Relaxed structures: amorphous SiO2/HfO2 with an oxide layer of 75% C and 25% Ge

Each slab has the added oxide between SiO2 below and HfO2 above. Learned potentials melted, quenched and relaxed it. DFT then relaxed only its middle, for up to 12 steps.

A slab (C6Ge2Hf24O112Si24), relaxed in r2SCAN:
168
Lattice="10.5 0 0 0 10.5 0 0 0 30" pbc="T T F"
O 3.003 5.303 5.2
O 2.218 7.992 5.233
O 0.328 6.162 5.433
O 0.389 10.054 5.47
Si 1.937 6.441 5.738
O 3.007 0.001 5.763
O 3.948 2.685 5.754
O 8.006 0.011 5.891
Si 4.059 4.326 6.046
O 5.602 4.932 5.98
O 9.13 8.247 5.959
Si 1.809 9.397 5.996
O 8.254 5.712 6.198
Si 9.542 6.713 6.311
Si 9.46 9.825 6.254
Si 3.913 1.186 6.473
O 5.473 0.71 6.628
Si 6.841 5.403 6.978
Si 6.946 0.243 7.135
O 2.064 6.485 7.363
O 3.537 4.511 7.527
O 1.465 8.93 7.558
O 9.767 10.467 7.744
O 6.519 6.773 7.801
O 10.076 6.903 7.838
O 3.166 1.264 7.918
O 7.048 4.171 8.033
O 6.835 9.361 8.005
O 7.665 1.368 8.086
Si 1.074 7.456 8.199
Si 9.141 1.09 8.76
Si 6.793 7.977 8.86
O 10.055 2.446 8.996
Si 3.531 4.361 9.126
Si 2.928 1.482 9.484
O 4.901 3.618 9.455
Si 6.451 3.923 9.499
O 2.561 3.103 9.635
O 0.188 4.967 9.665
O 5.434 7.89 9.745
O 3.533 5.865 9.81
O 1.258 7.297 9.797
O 8.048 7.958 9.876
O 1.848 0.324 10.025
Si 10.151 3.538 10.181
O 9.1 0.484 10.261
O 6.684 5.342 10.261
O 4.113 0.733 10.408
O 6.917 2.643 10.372
Si 4.287 7.139 10.591
Si 0.592 6.131 10.747
O 3.372 8.485 10.976
Si 3.024 10.104 10.992
O 8.856 3.931 11.077
O 0.519 2.948 11.383
O 9.87 6.912 11.449
Si 8.526 7.818 11.435
Si 7.681 3.038 11.745
Si 6.472 5.7 11.834
Si 9.145 0.374 11.878
O 1.481 5.281 11.866
O 4.959 6.36 11.89
O 8.687 9.303 12.12
O 7.454 6.911 12.266
O 8.157 1.625 12.422
O 2.612 10.434 12.519
O 0.059 0.596 12.637
Si 1.168 3.788 12.608
O 6.796 4.216 12.552
O 2.108 2.499 13.058
O 1.039 8.056 13.182
O 5.432 10.286 13.227
Si 1.542 0.945 13.255
C 2.022 8.153 13.773
O 0.47 4.213 13.965
C 4.915 0.045 14.221
O 4.782 2.75 14.195
C 4.832 3.889 14.376
O 3.003 8.236 14.407
O 4.865 5.04 14.564
O 1.614 0.552 14.802
O 4.398 0.293 15.238
O 8.898 7.04 15.193
O 1.883 6.012 15.511
O 7.137 9.414 15.498
O 9.069 2.448 15.598
Ge 1.092 4.448 15.624
C 9.769 7.556 15.734
C 8.021 2.107 15.909
O 2.004 3.006 16.028
O 6.937 1.788 16.161
O 0.146 8.127 16.272
Hf 2.5 1.181 16.492
O 4.5 7.117 16.508
C 6.704 9.382 16.578
Hf 2.574 7.425 16.721
O 10.335 4.749 16.792
O 6.593 4.851 16.944
Ge 5.028 5.543 17.012
O 2.657 9.382 16.955
O 3.654 4.511 17.249
O 6.276 9.34 17.649
O 1.343 0.828 18.026
O 4.02 1.162 18.147
O 8.665 1.135 18.444
O 1.704 6.561 18.393
O 8.491 6.274 18.602
Hf 10.293 5.101 18.728
O 5.141 5.86 18.839
Hf 10.184 0.019 18.948
Hf 7.08 4.822 18.933
O 9.298 8.791 19.044
Hf 2.917 10.171 19.016
Hf 3.06 4.647 19.189
O 1.268 3.971 19.285
O 6.529 2.974 19.373
O 8.891 3.877 19.483
O 3.608 8.311 19.484
O 1.25 9.326 19.836
Hf 4.969 1.797 20.067
Hf 8.279 1.999 20.16
Hf 8.394 7.537 20.178
O 6.653 8.476 20.169
O 3.972 3.427 20.289
Hf 5.149 7.313 20.293
Hf 1.654 7.464 20.275
O 10.384 6.418 20.503
O 3.509 0.496 20.696
O 6.707 0.853 20.74
O 9.982 0.852 20.683
O 6.833 5.926 20.687
O 3.195 6.102 20.696
O 1.525 7.252 22.348
O 5.029 7.255 22.347
O 8.532 7.252 22.346
O 1.525 2.004 22.365
O 5.022 2.005 22.361
O 8.523 2.006 22.362
O 1.528 4.722 22.548
O 5.027 4.726 22.54
O 8.527 4.725 22.546
O 8.528 9.979 22.55
O 1.527 9.977 22.552
O 5.025 9.979 22.556
Hf 3.276 0.594 22.848
Hf 6.777 0.594 22.845
Hf 10.277 0.593 22.844
Hf 3.277 5.841 22.827
Hf 6.777 5.843 22.826
Hf 10.278 5.84 22.828
Hf 1.527 3.257 23.946
Hf 5.026 3.261 23.941
Hf 8.525 3.258 23.944
Hf 1.526 8.501 23.936
Hf 5.027 8.503 23.938
Hf 8.529 8.501 23.933
O 3.278 1.962 24.322
O 6.774 1.964 24.317
O 10.272 1.959 24.319
O 3.28 7.209 24.299
O 6.779 7.21 24.299
O 10.277 7.204 24.304
O 3.278 4.407 24.362
O 6.774 4.408 24.36
O 10.277 4.402 24.362
O 3.273 9.649 24.371
O 10.277 9.646 24.366
O 6.78 9.65 24.366

A slab (C6Ge2Hf24O112Si24), relaxed in r2SCAN:
168
Lattice="10.5 0 0 0 10.5 0 0 0 30" pbc="T T F"
O 2.867 2.865 5.34
O 5.545 3.432 5.306
O 0.218 3.483 5.301
O 0.972 0.906 5.438
O 7.656 1.917 5.375
O 0.403 8.743 5.495
O 8.999 10.304 5.495
O 10.279 6.094 5.612
O 8.203 4.44 5.711
Si 1.363 2.436 5.828
Si 7.058 3.302 5.923
O 2.228 7.192 6.024
Si 0.024 10.211 6.016
Si 9.795 4.607 6.062
Si 7.805 0.562 6.24
Si 4.264 2.882 6.186
Si 0.621 7.326 6.235
O 6.435 10.212 6.236
O 4.045 9.175 6.485
O 4.459 1.349 6.714
Si 3.308 7.849 7.033
Si 5.028 10.358 7.018
O 4.31 6.599 7.323
O 1.403 2.57 7.45
O 4.238 3.925 7.443
O 6.815 3.069 7.494
O 10.083 4.404 7.673
O 0.079 10.281 7.654
O 8.265 0.832 7.785
O 0.199 7.421 7.82
O 2.075 5.135 7.855
Si 3.682 5.298 8.077
Si 1.043 3.939 8.25
O 2.537 8.238 8.422
O 5.268 10.115 8.597
Si 9.358 0.05 8.706
Si 6.48 3.218 9.029
Si 1.136 7.771 9.096
O 8.656 9.139 9.121
O 6.526 4.798 9.376
O 5.085 2.537 9.513
O 3.925 5.599 9.654
O 1.198 3.582 9.794
O 7.619 2.51 9.939
O 9.846 0.886 10.009
O 1.247 6.475 10.08
Si 5.191 9.652 10.141
O 7.806 6.851 10.214
O 0.651 8.907 10.16
O 4.454 8.217 10.266
Si 7.978 8.451 10.419
Si 6.989 5.552 10.734
O 6.663 9.334 10.743
Si 4.333 6.692 10.802
O 4.505 0.39 10.956
Si 4.666 2.022 11.002
Si 1.737 3.364 11.302
O 3.271 2.79 11.385
Si 7.511 2.782 11.538
O 5.69 6.156 11.492
Si 10.08 1.2 11.596
O 7.708 4.422 11.689
Si 1.627 6.357 11.664
O 8.961 8.55 11.687
Si 0.049 8.818 11.69
O 0.742 2.266 11.929
O 3.177 6.727 11.919
O 5.967 2.383 11.96
O 1.489 4.788 12.073
O 8.684 1.857 12.194
O 0.128 10.326 12.306
O 0.764 7.536 12.42
O 3.91 0.893 13.815
C 4.902 0.605 14.344
O 9.325 4.836 14.826
O 5.893 0.263 14.859
O 9.583 9.147 15.042
O 5.283 3.162 15.154
O 1.823 3.885 15.361
C 1.957 2.774 15.695
C 9.349 4.277 15.831
O 2.072 8.866 15.898
O 2.045 1.664 16.041
C 9.852 9.731 15.995
C 5.307 3.878 16.128
O 6.237 4.845 16.271
O 5.965 7.996 16.284
C 2.695 8.207 16.598
O 9.384 3.676 16.836
O 10.151 10.361 16.946
O 4.431 3.8 17.119
Hf 6.735 6.43 17.335
O 8.556 7.11 17.259
O 3.328 7.5 17.263
Ge 6.041 9.389 17.313
O 7.443 10.385 17.402
O 4.571 10.273 17.65
O 0.665 8.172 18.74
Hf 8.785 0.436 18.783
O 7.729 2.218 18.816
O 7.915 5.266 18.847
O 6.024 8.283 18.825
O 5.426 5.638 18.905
O 10.267 1.928 18.984
O 0.023 5.277 19.02
O 2.906 5.542 19.024
Hf 4.117 3.874 19.108
Hf 9.46 7.113 19.052
O 4.907 1.93 19.205
Ge 4.114 0.229 19.328
Hf 9.161 3.692 19.34
O 8.695 9.006 19.384
O 2.504 0.878 19.505
Hf 4.021 7.187 19.529
O 3.309 9.069 19.659
O 2.455 3.48 20.27
Hf 1.144 1.862 20.469
Hf 6.536 1.997 20.456
Hf 1.429 5.353 20.467
Hf 1.371 8.759 20.46
O 7.744 0.349 20.564
Hf 6.739 5.423 20.558
Hf 7.012 8.85 20.574
O 7.942 7.052 20.681
O 5.256 0.014 20.787
O 0.269 0.023 20.942
O 7.816 3.666 20.871
O 5.259 3.823 20.869
O 2.582 7.065 20.915
O 10.498 3.638 20.981
O 0.085 7.113 20.991
O 5.371 7.132 21.029
O 1.218 1.871 22.626
O 6.467 1.87 22.624
O 1.22 5.372 22.627
O 6.47 5.373 22.627
O 1.219 8.871 22.626
O 6.469 8.871 22.627
O 3.94 1.869 22.821
O 9.191 1.869 22.82
O 3.94 5.367 22.822
O 9.191 5.368 22.822
O 3.941 8.867 22.822
O 9.19 8.868 22.822
Hf 5.054 0.118 23.109
Hf 10.304 0.118 23.109
Hf 5.054 3.618 23.11
Hf 10.306 3.618 23.11
Hf 5.055 7.118 23.111
Hf 10.305 7.119 23.11
Hf 2.469 1.867 24.21
Hf 7.718 1.867 24.21
Hf 2.469 5.366 24.212
Hf 7.719 5.366 24.211
Hf 2.469 8.865 24.211
Hf 7.719 8.866 24.21
O 1.173 0.12 24.583
O 3.614 0.116 24.632
O 6.422 0.122 24.583
O 8.864 0.116 24.632
O 1.172 3.62 24.584
O 3.615 3.617 24.635
O 6.423 3.621 24.582
O 8.865 3.616 24.634
O 1.172 7.122 24.586
O 3.613 7.114 24.634
O 6.422 7.121 24.585
O 8.863 7.116 24.634

A slab (C6Ge2Hf24O112Si24), relaxed in r2SCAN:
168
Lattice="10.5 0 0 0 10.5 0 0 0 30" pbc="T T F"
O 1.528 5.65 5.249
O 10.086 7.745 5.348
O 2.357 2.89 5.45
O 7.409 8.107 5.436
O 4.692 8.739 5.389
O 2.846 0.21 5.497
O 0.362 1.265 5.524
O 3.949 4.829 5.873
Si 0.961 7.053 5.93
O 2.122 8.178 5.868
O 8.904 10.155 5.918
Si 1.901 1.433 6.012
Si 2.369 4.428 6.003
O 8.444 2.309 6.149
Si 8.849 8.543 6.069
Si 3.306 9.261 6.096
O 6.804 4.389 6.162
Si 5.981 8.136 6.2
Si 9.491 1.085 6.369
Si 5.364 5.053 6.643
O 5.612 6.641 6.683
Si 8.04 3.655 6.973
O 9.398 4.539 7.224
O 0.579 6.617 7.447
O 1.598 4.3 7.459
O 6.166 9.104 7.507
O 1.927 1.31 7.645
O 8.875 8.168 7.643
O 3.611 9.394 7.695
O 9.86 1.13 7.956
Si 0.256 5.11 7.962
O 5.057 4.369 8.074
O 7.438 3.297 8.45
Si 4.966 9.235 8.586
Si 0.757 1.27 8.761
Si 6.036 3.712 9.194
Si 8.886 8.223 9.224
O 4.902 7.803 9.354
O 0.038 5.157 9.558
O 0.933 2.585 9.695
O 5.229 10.339 9.702
O 10.392 8.066 9.8
O 8.237 9.595 9.806
O 0.817 0.085 9.857
O 5.253 2.505 9.939
O 7.988 7.025 9.868
O 2.503 7.985 10.216
O 6.271 4.76 10.41
Si 4.001 7.668 10.686
Si 1.057 7.965 10.912
Si 1.477 2.784 11.218
O 3.053 3.142 11.248
Si 0.023 5.307 11.181
O 4.174 6.197 11.293
Si 5.245 10.183 11.326
Si 4.487 2.429 11.376
Si 8.212 9.777 11.426
Si 0.481 0.136 11.467
Si 8.05 6.852 11.495
Si 5.561 5.467 11.676
O 0.94 6.546 11.656
O 4.534 8.795 11.739
O 9.398 0.304 11.79
O 9.049 5.617 11.771
O 4.358 0.906 11.862
O 0.61 3.973 11.852
O 6.759 10.306 11.886
O 0.979 9.189 11.982
O 1.252 1.419 12.061
O 8.512 8.306 12.082
O 6.628 6.556 12.187
O 5.44 3.05 12.58
O 5.118 4.442 12.885
O 2.779 7.686 14.168
O 8.024 3.4 14.31
C 2.803 8.834 14.358
O 10.412 0.393 14.51
O 2.818 9.98 14.539
C 7.195 2.906 14.944
O 5.565 8.718 14.913
C 6.686 8.913 15.131
C 0.358 1.079 15.317
O 7.823 9.084 15.297
O 6.347 2.412 15.569
O 0.303 8.468 15.962
O 0.837 1.787 16.114
O 4.965 5.168 16.308
C 10.071 7.639 16.271
O 9.331 6.763 16.523
C 3.898 4.889 16.655
O 8.75 1.367 16.832
O 2.818 4.591 16.985
O 6.123 10.413 17.433
O 9.777 4.181 17.469
Ge 7.246 1.177 17.668
Hf 10.039 2.348 18.104
O 7.002 2.697 18.57
Hf 9.565 5.669 18.673
O 1.361 2.703 18.918
O 10.365 7.68 18.904
O 4.488 8.222 18.936
O 0.183 0.439 18.989
Ge 2.868 9.396 19.011
O 7.57 5.587 19.122
O 7.872 0.373 19.25
O 4.276 3.026 19.241
O 7.744 8.361 19.227
O 0.99 5.463 19.277
O 4.281 5.501 19.271
O 4.224 0.181 19.41
Hf 5.963 9.528 19.431
Hf 2.588 4.22 19.647
Hf 5.95 4.266 19.552
Hf 9.453 9.429 19.65
O 9.419 2.71 20.018
O 2.463 8.141 20.522
Hf 4.251 7.006 20.642
Hf 0.881 1.539 20.68
Hf 4.224 1.658 20.745
Hf 0.79 6.965 20.739
Hf 7.763 1.751 20.769
Hf 7.673 6.986 20.771
O 9.472 5.727 20.902
O 5.944 8.146 21.018
O 2.421 0.353 21.117
O 6.079 0.381 21.117
O 2.502 2.898 21.14
O 6.129 2.954 21.05
O 2.539 5.649 21.226
O 6.024 5.613 21.182
O 9.555 8.241 21.228
O 9.515 0.427 21.256
O 0.761 1.519 22.843
O 4.262 1.518 22.845
O 7.764 1.521 22.845
O 0.764 6.768 22.843
O 4.263 6.768 22.84
O 7.762 6.77 22.842
O 0.767 4.242 23.039
O 4.265 4.241 23.04
O 7.764 4.243 23.038
O 0.769 9.493 23.041
O 4.265 9.492 23.041
O 7.765 9.493 23.039
Hf 2.517 0.107 23.33
Hf 6.015 0.107 23.329
Hf 9.517 0.106 23.328
Hf 2.515 5.356 23.327
Hf 6.015 5.357 23.326
Hf 9.515 5.357 23.325
Hf 0.765 2.77 24.428
Hf 4.265 2.771 24.429
Hf 7.765 2.771 24.428
Hf 0.766 8.02 24.427
Hf 4.265 8.019 24.427
Hf 7.764 8.021 24.427
O 2.513 1.479 24.8
O 6.015 1.478 24.8
O 9.515 1.474 24.8
O 2.517 6.728 24.797
O 6.013 6.727 24.797
O 9.514 6.725 24.797
O 2.515 3.919 24.857
O 6.016 3.919 24.854
O 9.515 3.916 24.85
O 2.516 9.168 24.859
O 6.015 9.168 24.855
O 9.516 9.165 24.851

A slab (C6Ge2Hf24O112Si24), relaxed in r2SCAN:
168
Lattice="10.5 0 0 0 10.5 0 0 0 30" pbc="T T F"
O 2.196 9.582 5.178
O 3.457 1.497 5.317
O 4.907 9.695 5.337
O 2.229 6.995 5.463
O 3.56 4.339 5.56
O 10.252 8.343 5.693
Si 3.481 10.419 5.748
Si 1.383 8.343 5.897
O 7.583 8.795 5.948
Si 3.714 2.834 6.247
Si 2.72 5.62 6.227
Si 6.082 9.27 6.413
O 9.355 0.16 6.533
O 10.402 2.577 6.458
O 1.267 4.969 6.548
Si 9.071 9.065 6.604
O 5.261 2.635 6.767
O 6.335 0.138 7.228
Si 0.986 3.529 7.222
Si 9.438 1.567 7.314
O 2.467 2.821 7.344
O 5.471 8.047 7.277
O 3.37 10.364 7.389
O 7.912 2.169 7.467
O 3.667 6.087 7.473
O 1.453 8.596 7.503
Si 6.341 1.71 7.584
O 9.073 8.654 8.193
Si 4.519 7.212 8.286
Si 2.511 9.425 8.407
O 0.241 3.894 8.595
O 10.253 1.353 8.708
O 9.43 6.233 8.933
O 3.45 8.221 8.997
O 6.075 1.98 9.158
O 1.756 10.363 9.409
O 5.404 6.579 9.472
Si 9.115 7.81 9.511
Si 10.151 4.957 9.656
Si 0.213 0.048 9.848
O 7.644 7.806 10.199
O 10.097 9.001 10.212
O 5.069 0.008 10.487
O 0.968 5.423 10.494
Si 5.464 1.585 10.565
O 8.958 4.428 10.65
Si 6.267 7.126 10.737
O 4.143 2.492 10.848
O 0.474 0.521 11.389
O 6.745 5.797 11.566
O 5.314 8.159 11.607
Si 4.601 9.631 11.775
O 2.964 9.726 11.832
O 6.427 1.777 11.894
Si 8.225 5.212 11.888
Ge 1.434 5.151 12.142
O 7.981 9.828 12.05
O 9.159 6.543 12.217
Si 3.458 2.853 12.276
O 2.994 4.406 12.257
Si 1.785 0.254 12.353
O 2.312 1.763 12.59
C 8.498 0.105 12.735
O 0.376 3.983 12.876
O 1.2 6.705 12.932
O 5.098 10.437 13.121
O 8.28 4.24 13.194
Si 5.689 1.46 13.346
O 9.001 0.883 13.434
O 4.55 2.624 13.453
Si 10.157 6.899 13.462
O 1.354 10.119 13.779
Si 9.717 4.195 14.001
O 9.903 8.401 14.004
O 5.742 5.985 14.462
O 9.904 5.73 14.579
O 6.478 1.537 14.735
C 4.61 5.981 14.712
Si 0.386 9.409 14.84
O 3.477 5.994 14.959
O 9.896 3.059 15.091
O 10.276 0.016 15.809
O 1.237 8.331 15.815
O 3.282 3.264 16.1
Hf 9.617 1.734 16.523
C 2.366 2.706 16.509
Hf 6.334 1.792 16.69
C 0.663 7.485 16.657
O 9.881 7.503 16.75
O 1.419 2.134 16.895
O 8.026 3.306 16.86
O 5.946 3.915 16.876
C 7.173 4.299 16.877
O 7.522 5.513 16.913
O 7.957 0.655 17.066
O 1.429 6.728 17.298
O 4.865 0.788 17.395
O 9.789 5.045 18.236
Hf 8.563 6.823 18.232
O 9.774 1.784 18.524
O 8.165 8.789 18.781
O 3.6 5.205 18.999
O 6.71 1.763 19.13
O 3.385 2.579 19.083
O 6.486 6.902 19.074
Hf 8.342 0.373 19.173
O 3.566 7.574 19.222
Hf 4.492 0.98 19.336
C 9.389 4.452 19.281
O 10.311 7.224 19.306
Hf 1.817 6.44 19.396
O 8.132 4.561 19.63
Ge 4.944 6.182 19.624
O 2.892 10.41 19.807
O 10.232 3.87 20.01
O 10.35 10.465 20.003
O 5.369 9.753 20.3
Hf 0.025 1.951 20.499
Hf 3.33 3.707 20.647
O 5.406 4.631 20.558
Hf 6.869 8.395 20.626
Hf 6.804 3.138 20.681
Hf 10.047 8.617 20.729
Hf 3.509 8.861 20.723
O 1.871 5.071 20.773
O 1.601 7.855 20.99
O 8.181 9.872 20.963
O 8.545 2.007 21.097
O 5.072 2.103 21.149
O 1.799 2.173 21.229
O 5.086 7.25 21.183
O 8.533 7.279 21.19
O 3.363 3.266 22.826
O 6.865 3.268 22.825
O 10.364 3.267 22.825
O 3.36 8.514 22.806
O 6.863 8.515 22.808
O 10.364 8.516 22.807
O 3.368 0.742 23.015
O 6.867 0.744 23.017
O 10.365 0.744 23.015
O 3.365 5.99 23.009
O 6.865 5.989 23.008
O 10.364 5.989 23.008
Hf 1.617 1.858 23.311
Hf 5.116 1.858 23.312
Hf 8.616 1.86 23.311
Hf 1.615 7.107 23.291
Hf 5.115 7.106 23.291
Hf 8.615 7.105 23.291
Hf 3.364 4.526 24.405
Hf 6.864 4.526 24.405
Hf 10.365 4.525 24.404
Hf 3.366 9.768 24.394
Hf 6.867 9.769 24.395
Hf 10.366 9.769 24.394
O 1.616 0.419 24.831
O 5.118 0.419 24.833
O 8.616 0.418 24.833
O 1.613 3.234 24.78
O 5.115 3.234 24.779
O 8.613 3.234 24.78
O 1.614 5.675 24.824
O 5.115 5.676 24.826
O 8.614 5.675 24.826
O 1.616 8.481 24.759
O 5.114 8.48 24.758
O 8.618 8.479 24.759

A slab (C6Ge2Hf24O112Si24), relaxed in r2SCAN:
168
Lattice="10.5 0 0 0 10.5 0 0 0 30" pbc="T T F"
O 2.8 1.732 5.163
O 3.78 4.45 5.256
O 2.109 9.531 5.396
O 5.702 6.305 5.511
O 2.849 6.98 5.588
Si 3.501 2.99 5.946
Si 4.111 5.93 5.907
O 8.087 7.658 5.982
Si 2.239 0.499 6.094
Si 1.842 8.138 6.237
O 0.204 7.961 6.294
O 4.866 2.257 6.436
O 8.111 5.045 6.384
Si 7.133 6.383 6.384
O 0.777 1.049 6.521
O 9.102 10.183 6.499
O 8.94 2.442 6.809
Si 9.228 8.556 6.751
Si 9.775 1.052 7.108
O 2.535 3.349 7.21
O 3.264 0.193 7.375
Si 8.142 3.76 7.409
O 4.159 5.885 7.531
O 6.579 3.515 7.687
O 2.259 8.384 7.806
Si 5.511 2.351 7.91
O 6.653 6.576 7.926
O 4.837 8.443 7.94
O 8.918 8.432 8.342
Si 3.508 9.333 8.269
Si 5.133 6.892 8.374
O 6.283 1.079 8.556
O 9.939 0.973 8.728
Si 2.794 3.078 8.779
O 8.663 4.085 8.92
O 4.367 2.756 8.979
O 1.831 1.825 9.245
O 2.421 4.403 9.583
O 3.249 9.59 9.811
Si 0.522 1.217 9.903
O 5.052 6.639 9.936
Si 8.774 8.855 9.907
O 7.923 10.192 9.934
Si 6.864 0.863 10.052
Si 8.031 3.765 10.388
O 7.607 2.209 10.515
O 10.231 9.287 10.574
O 6.684 4.621 10.662
O 2.373 6.8 10.749
O 8.041 7.815 10.929
O 5.693 0.365 11.022
Si 2.579 5.188 10.994
Si 5.513 5.629 11.135
Ge 2.982 8.39 11.075
O 0.431 1.39 11.419
O 9.275 4.051 11.35
O 4.1 4.943 11.564
O 3.577 1.931 11.841
O 1.361 4.581 11.832
O 4.51 8.53 11.837
O 1.9 9.317 12.038
Si 0.303 9.185 12.134
Si 5.296 9.889 12.236
O 6.162 6.528 12.303
Si 7.253 7.721 12.384
Si 10.431 4.198 12.477
C 3.347 1.174 12.744
O 0.033 7.728 12.656
O 6.652 9.192 12.805
O 4.306 0.278 13.222
O 10.304 10.335 13.15
Si 0.597 1.292 13.311
O 0.067 2.834 13.311
O 2.25 1.028 13.416
O 9.91 5.329 13.475
O 7.461 1.79 13.616
O 8.217 7.322 13.592
O 2.905 5.839 13.838
Si 9.745 6.896 13.785
C 3.313 4.938 14.425
C 7.021 2.335 14.539
O 3.508 8.149 14.799
O 3.755 3.999 14.922
O 10.348 7.154 15.242
O 0.578 1.212 15.254
O 6.557 2.897 15.429
C 2.884 8.85 15.459
O 7.986 9.103 15.719
C 6.858 9.358 15.768
O 5.727 9.669 15.78
O 2.207 9.567 16.095
Ge 0.037 5.712 16.3
C 0.139 0.96 16.415
O 9.152 4.736 16.36
O 1.642 5.111 16.404
O 9.452 0.533 16.601
O 0.926 1.112 17.451
O 10.23 6.45 17.921
O 7.083 0.665 18.132
O 3.874 5.932 18.126
O 3.803 0.679 18.158
O 3.801 3.439 18.196
O 7.101 5.951 18.157
O 3.734 8.697 18.206
O 7.115 8.692 18.248
O 7.169 3.461 18.254
Hf 2.174 4.683 18.334
O 0.215 9.094 18.255
Hf 8.789 9.945 18.332
O 0.251 3.786 18.387
Hf 8.823 4.773 18.414
Hf 2.088 9.997 18.46
Hf 5.492 4.755 18.612
Hf 5.438 10.004 18.622
O 9.153 0.972 19.558
O 1.856 6.234 19.635
Hf 0.138 7.481 19.634
Hf 3.735 2.069 19.683
Hf 7.251 2.061 19.66
Hf 0.27 2.258 19.68
Hf 3.696 7.298 19.662
Hf 7.21 7.284 19.715
O 1.893 0.95 19.84
O 8.946 6.182 19.962
O 5.477 0.93 20.057
O 2.06 3.464 20.144
O 5.454 6.169 20.078
O 1.987 8.726 20.133
O 8.919 8.749 20.113
O 5.465 3.437 20.182
O 8.946 3.414 20.153
O 5.425 8.703 20.189
O 0.216 2.308 21.818
O 3.716 2.307 21.814
O 7.216 2.306 21.816
O 0.215 7.557 21.814
O 3.717 7.555 21.815
O 7.216 7.556 21.816
O 0.217 4.835 22.008
O 3.716 4.834 22.012
O 7.218 4.833 22.012
O 0.216 10.084 22.012
O 3.716 10.083 22.011
O 7.217 10.084 22.012
Hf 1.966 3.721 22.3
Hf 5.466 3.721 22.3
Hf 8.967 3.72 22.299
Hf 1.965 8.971 22.297
Hf 5.466 8.97 22.299
Hf 8.965 8.972 22.299
Hf 0.217 1.057 23.4
Hf 3.717 1.057 23.398
Hf 7.216 1.058 23.4
Hf 0.217 6.306 23.398
Hf 3.717 6.307 23.399
Hf 7.218 6.306 23.399
O 1.969 2.351 23.772
O 5.462 2.351 23.773
O 8.963 2.353 23.774
O 1.965 5.16 23.824
O 5.467 5.161 23.824
O 8.969 5.16 23.824
O 1.965 7.601 23.77
O 5.466 7.601 23.772
O 8.965 7.601 23.772
O 1.966 10.41 23.822
O 5.466 10.411 23.824
O 8.967 10.412 23.824
